Relaxed structures: P42/mnm MgF2(100) on P212121 GeF2(011)

6 cells of MgF2(100) on 2 of GeF2(011), with [001] along [100]; the film is strained by +2.9% and −2.9% in the plane and −0.3% along its normal. The learned potential PET-MAD placed the film on the substrate, for up to three pairs of terminations. DFT then relaxed up to 6 Å on each side of the interface, with the rest of the substrate held and the rest of the film rigid, and the same atoms of each slab alone.

The interface (176 F, 40 Ge and 48 Mg atoms), relaxed in r2SCAN+rVV10:
264
Lattice="8.8204 0 0 0 9.4416 0 0 0 53.76" pbc="T T F"
F 0.352 3.98 7.013
F 4.762 3.98 7.013
Ge 1.312 5.535 6.977
Ge 5.723 5.535 6.977
F 1.909 8.499 7.185
F 6.319 8.499 7.185
F 0.213 1.136 7.509
F 4.623 1.136 7.509
Ge 3.218 2.316 7.874
Ge 7.628 2.316 7.874
F 4.376 6.393 7.901
F 8.786 6.393 7.901
Ge 1.007 8.966 8.634
Ge 5.417 8.966 8.634
F 2.07 5.08 8.786
F 6.48 5.08 8.786
F 2.417 0.841 9.048
F 6.827 0.841 9.048
F 4.08 2.845 9.467
F 8.491 2.845 9.467
F 2.612 7.481 9.761
F 7.022 7.481 9.761
Ge 3.391 5.87 10.006
Ge 7.801 5.87 10.006
Ge 1.103 2.68 11.116
Ge 5.514 2.68 11.116
F 0.314 1.006 11.392
F 4.724 1.006 11.392
F 1.893 5.616 11.554
F 6.303 5.616 11.554
F 0.178 7.766 11.906
F 4.588 7.766 11.906
F 4.232 3.471 12.178
F 8.643 3.471 12.178
Ge 3.283 9.053 12.217
Ge 7.694 9.053 12.217
Ge 1.078 6.041 13.216
Ge 5.488 6.041 13.216
F 2.027 2.182 13.255
F 6.438 2.182 13.255
F 2.383 7.328 13.527
F 6.793 7.328 13.527
F 4.098 0.055 13.873
F 8.509 0.055 13.873
F 2.517 4.692 14.003
F 6.927 4.692 14.003
Ge 3.332 3.003 14.294
Ge 7.742 3.003 14.294
Ge 1.127 9.347 15.426
Ge 5.537 9.347 15.426
F 0.312 7.657 15.717
F 4.722 7.657 15.717
F 1.893 2.853 15.847
F 6.303 2.853 15.847
F 0.178 5.021 16.193
F 4.588 5.021 16.193
F 4.232 0.726 16.465
F 8.643 0.726 16.465
Ge 3.283 6.309 16.504
Ge 7.694 6.309 16.504
Ge 1.078 3.296 17.503
Ge 5.488 3.296 17.503
F 2.027 8.879 17.542
F 6.438 8.879 17.542
F 2.383 4.584 17.814
F 6.793 4.584 17.814
F 4.098 6.752 18.16
F 8.509 6.752 18.16
F 2.517 1.948 18.29
F 6.927 1.948 18.29
Ge 3.332 0.259 18.581
Ge 7.742 0.259 18.581
Ge 1.127 6.602 19.713
Ge 5.537 6.602 19.713
F 0.312 4.913 20.004
F 4.722 4.913 20.004
F 1.893 0.109 20.134
F 6.303 0.109 20.134
F 0.178 2.277 20.48
F 4.588 2.277 20.48
Ge 3.283 3.565 20.791
Ge 7.694 3.565 20.791
F 4.232 7.424 20.753
F 8.643 7.424 20.753
Ge 1.078 0.552 21.79
Ge 5.488 0.552 21.79
F 2.027 6.135 21.829
F 6.438 6.135 21.829
F 2.356 1.828 22.112
F 6.793 1.8 22.084
F 4.045 3.94 22.419
F 8.522 4.008 22.485
F 2.543 8.659 22.538
F 6.878 8.607 22.617
Ge 7.737 6.958 22.832
Ge 3.285 6.973 22.872
Ge 1.201 3.732 23.923
F 0.505 2.12 24.23
Ge 5.582 3.892 24.281
F 6.225 6.556 24.36
F 1.693 6.972 24.404
F 4.128 4.707 24.945
F 0.047 4.487 25.303
F 5.229 2.167 25.366
F 5.774 8.981 25.48
Ge 4.162 0.567 25.853
F 3.633 7.593 25.91
F 6.418 4.343 26.134
F 7.906 7.61 26.098
Ge 5.973 7.029 26.183
Ge 8.469 0.025 26.296
Ge 2 6.779 26.262
F 2.437 2.977 26.362
F 1.382 8.637 26.628
Ge 7.958 3.393 26.83
Ge 3.466 3.907 27.509
F 4.757 0.446 27.627
F 8.039 4.771 28.015
F 7.927 9.353 28.046
F 1.978 4.469 28.43
F 0.639 1.995 28.621
F 3.426 2.321 28.746
F 6.515 2.283 28.676
F 3.545 6.763 28.651
F 6.435 6.926 28.729
F 0.655 6.972 28.757
Mg 5.02 1.347 29.47
Mg 7.967 6.105 29.544
Mg 7.934 1.278 29.562
Mg 2.047 6.051 29.665
Mg 5.009 6.175 29.72
Mg 2.011 1.415 29.77
F 3.522 0.345 30.376
F 6.425 0.337 30.422
F 6.458 5.05 30.442
F 0.591 0.324 30.519
F 3.585 5.079 30.547
F 0.548 5.133 30.595
F 4.971 2.709 30.983
F 7.973 2.706 31.003
F 7.911 7.465 31.035
F 2.052 2.785 31.088
F 2.094 7.463 31.061
F 4.987 7.515 31.079
Mg 6.472 3.666 31.863
Mg 0.581 8.382 31.919
Mg 3.522 8.46 31.937
Mg 6.476 8.453 31.927
Mg 0.565 3.73 31.957
Mg 3.55 3.708 31.96
F 5.029 4.638 32.833
F 7.898 4.635 32.847
F 2.05 9.399 32.812
F 4.993 9.411 32.817
F 7.947 9.381 32.827
F 2.067 4.657 32.855
F 0.586 2.3 33.343
F 3.53 2.288 33.334
F 6.465 2.273 33.304
F 0.587 7.005 33.332
F 3.529 7.029 33.341
F 6.465 7.031 33.337
Mg 2.057 1.35 34.24
Mg 4.997 1.35 34.24
Mg 7.937 1.35 34.24
Mg 2.057 6.071 34.24
Mg 4.997 6.071 34.24
Mg 7.937 6.071 34.24
F 0.587 0.4 35.136
F 3.527 0.4 35.136
F 6.467 0.4 35.136
F 0.587 5.12 35.136
F 3.527 5.12 35.136
F 6.467 5.12 35.136
F 2.057 2.764 35.625
F 4.997 2.764 35.625
F 7.937 2.764 35.625
F 2.057 7.485 35.625
F 4.997 7.485 35.625
F 7.937 7.485 35.625
Mg 0.586 3.71 36.525
Mg 3.526 3.71 36.525
Mg 6.467 3.71 36.525
Mg 0.586 8.431 36.525
Mg 3.526 8.431 36.525
Mg 6.467 8.431 36.525
F 2.057 4.659 37.424
F 4.997 4.659 37.424
F 7.937 4.659 37.424
F 2.057 9.379 37.424
F 4.997 9.379 37.424
F 7.937 9.379 37.424
F 0.587 2.296 37.911
F 3.527 2.296 37.911
F 6.467 2.296 37.911
F 0.587 7.017 37.911
F 3.527 7.017 37.911
F 6.467 7.017 37.911
Mg 2.057 1.35 38.812
Mg 4.997 1.35 38.812
Mg 7.937 1.35 38.812
Mg 2.057 6.071 38.812
Mg 4.997 6.071 38.812
Mg 7.937 6.071 38.812
F 0.587 0.4 39.708
F 3.527 0.4 39.708
F 6.467 0.4 39.708
F 0.587 5.12 39.708
F 3.527 5.12 39.708
F 6.467 5.12 39.708
F 2.057 2.764 40.197
F 4.997 2.764 40.197
F 7.937 2.764 40.197
F 2.057 7.485 40.197
F 4.997 7.485 40.197
F 7.937 7.485 40.197
Mg 0.586 3.71 41.097
Mg 3.526 3.71 41.097
Mg 6.467 3.71 41.097
Mg 0.586 8.431 41.097
Mg 3.526 8.431 41.097
Mg 6.467 8.431 41.097
F 2.057 4.656 42.004
F 4.997 4.656 42.004
F 7.937 4.656 42.004
F 2.057 9.377 42.004
F 4.997 9.377 42.004
F 7.937 9.377 42.004
F 0.586 2.3 42.499
F 3.526 2.3 42.499
F 6.466 2.3 42.499
F 0.586 7.021 42.499
F 3.526 7.021 42.499
F 6.466 7.021 42.499
Mg 2.056 1.348 43.399
Mg 4.997 1.348 43.399
Mg 7.937 1.348 43.399
Mg 2.056 6.069 43.399
Mg 4.997 6.069 43.399
Mg 7.937 6.069 43.399
F 0.586 0.385 44.294
F 3.526 0.385 44.294
F 6.466 0.385 44.294
F 0.586 5.106 44.294
F 3.526 5.106 44.294
F 6.466 5.106 44.294
F 2.057 2.672 44.866
F 4.997 2.672 44.866
F 7.937 2.672 44.866
F 2.057 7.393 44.866
F 4.997 7.393 44.866
F 7.937 7.393 44.866
Mg 0.586 3.764 45.712
Mg 3.526 3.764 45.712
Mg 6.467 3.764 45.712
Mg 0.586 8.485 45.712
Mg 3.526 8.485 45.712
Mg 6.467 8.485 45.712
F 2.057 4.357 46.725
F 4.997 4.357 46.725
F 7.937 4.357 46.725
F 2.057 9.078 46.725
F 4.997 9.078 46.725
F 7.937 9.078 46.725

The strained slab of P42/mnm MgF2(100) alone (96 F and 48 Mg atoms), relaxed in r2SCAN+rVV10:
144
Lattice="8.8204 0 0 0 9.4416 0 0 0 32" pbc="T T F"
F 0.585 2.021 6.963
F 3.525 2.021 6.963
F 6.465 2.02 6.963
F 0.585 6.742 6.963
F 3.525 6.742 6.963
F 6.465 6.743 6.965
Mg 2.055 1.412 7.957
Mg 4.995 1.412 7.957
Mg 7.935 1.412 7.957
Mg 2.055 6.133 7.957
Mg 4.995 6.134 7.957
Mg 7.936 6.133 7.957
F 0.585 0.322 8.804
F 3.525 0.323 8.804
F 6.465 0.323 8.804
F 0.585 5.044 8.804
F 3.525 5.044 8.804
F 6.466 5.043 8.803
F 2.055 2.748 9.383
F 4.995 2.748 9.383
F 7.935 2.748 9.383
F 2.055 7.469 9.383
F 4.995 7.469 9.384
F 7.935 7.469 9.384
Mg 0.585 3.717 10.264
Mg 3.525 3.717 10.264
Mg 6.465 3.717 10.264
Mg 0.585 8.438 10.265
Mg 3.525 8.438 10.265
Mg 6.465 8.438 10.265
F 2.055 4.669 11.167
F 4.995 4.67 11.167
F 7.935 4.669 11.167
F 2.055 9.39 11.167
F 4.995 9.39 11.167
F 7.936 9.39 11.167
F 0.585 2.305 11.666
F 3.526 2.305 11.666
F 6.466 2.305 11.666
F 0.585 7.025 11.666
F 3.525 7.025 11.666
F 6.466 7.025 11.666
Mg 2.055 1.36 12.572
Mg 4.996 1.36 12.572
Mg 7.936 1.36 12.572
Mg 2.055 6.081 12.572
Mg 4.996 6.081 12.572
Mg 7.936 6.081 12.572
F 0.585 0.409 13.468
F 3.525 0.409 13.468
F 6.465 0.409 13.468
F 0.585 5.13 13.468
F 3.525 5.13 13.468
F 6.465 5.13 13.468
F 2.055 2.774 13.957
F 4.995 2.774 13.957
F 7.935 2.774 13.957
F 2.055 7.495 13.957
F 4.995 7.495 13.957
F 7.935 7.495 13.957
Mg 0.585 3.72 14.857
Mg 3.525 3.72 14.857
Mg 6.465 3.72 14.857
Mg 0.585 8.441 14.857
Mg 3.525 8.441 14.857
Mg 6.465 8.441 14.857
F 2.055 4.668 15.757
F 4.995 4.668 15.757
F 7.935 4.668 15.757
F 2.055 9.389 15.757
F 4.995 9.389 15.757
F 7.935 9.389 15.757
F 0.585 2.306 16.244
F 3.525 2.306 16.244
F 6.465 2.306 16.244
F 0.585 7.027 16.244
F 3.525 7.027 16.244
F 6.465 7.027 16.244
Mg 2.055 1.36 17.145
Mg 4.996 1.36 17.145
Mg 7.936 1.36 17.145
Mg 2.055 6.081 17.145
Mg 4.996 6.081 17.145
Mg 7.936 6.081 17.145
F 0.585 0.409 18.04
F 3.525 0.409 18.04
F 6.465 0.409 18.04
F 0.585 5.13 18.04
F 3.525 5.13 18.04
F 6.465 5.13 18.04
F 2.055 2.774 18.529
F 4.995 2.774 18.529
F 7.935 2.774 18.529
F 2.055 7.495 18.529
F 4.995 7.495 18.529
F 7.935 7.495 18.529
Mg 0.585 3.72 19.429
Mg 3.525 3.72 19.429
Mg 6.465 3.72 19.429
Mg 0.585 8.441 19.429
Mg 3.525 8.441 19.429
Mg 6.465 8.441 19.429
F 2.055 4.666 20.336
F 4.995 4.666 20.336
F 7.935 4.666 20.336
F 2.055 9.386 20.336
F 4.995 9.386 20.336
F 7.935 9.386 20.336
F 0.585 2.31 20.832
F 3.525 2.31 20.832
F 6.465 2.31 20.832
F 0.585 7.03 20.832
F 3.525 7.03 20.832
F 6.465 7.03 20.832
Mg 2.055 1.358 21.731
Mg 4.995 1.358 21.731
Mg 7.935 1.358 21.731
Mg 2.055 6.079 21.731
Mg 4.995 6.079 21.731
Mg 7.935 6.079 21.731
F 0.584 0.395 22.627
F 3.524 0.395 22.627
F 6.465 0.395 22.627
F 0.584 5.116 22.627
F 3.524 5.116 22.627
F 6.465 5.116 22.627
F 2.055 2.682 23.198
F 4.996 2.682 23.198
F 7.936 2.682 23.198
F 2.055 7.403 23.198
F 4.996 7.403 23.198
F 7.936 7.403 23.198
Mg 0.585 3.774 24.045
Mg 3.525 3.774 24.045
Mg 6.465 3.774 24.045
Mg 0.585 8.494 24.045
Mg 3.525 8.494 24.045
Mg 6.465 8.494 24.045
F 2.055 4.367 25.058
F 4.995 4.367 25.058
F 7.935 4.367 25.058
F 2.055 9.088 25.058
F 4.995 9.088 25.058
F 7.935 9.088 25.058
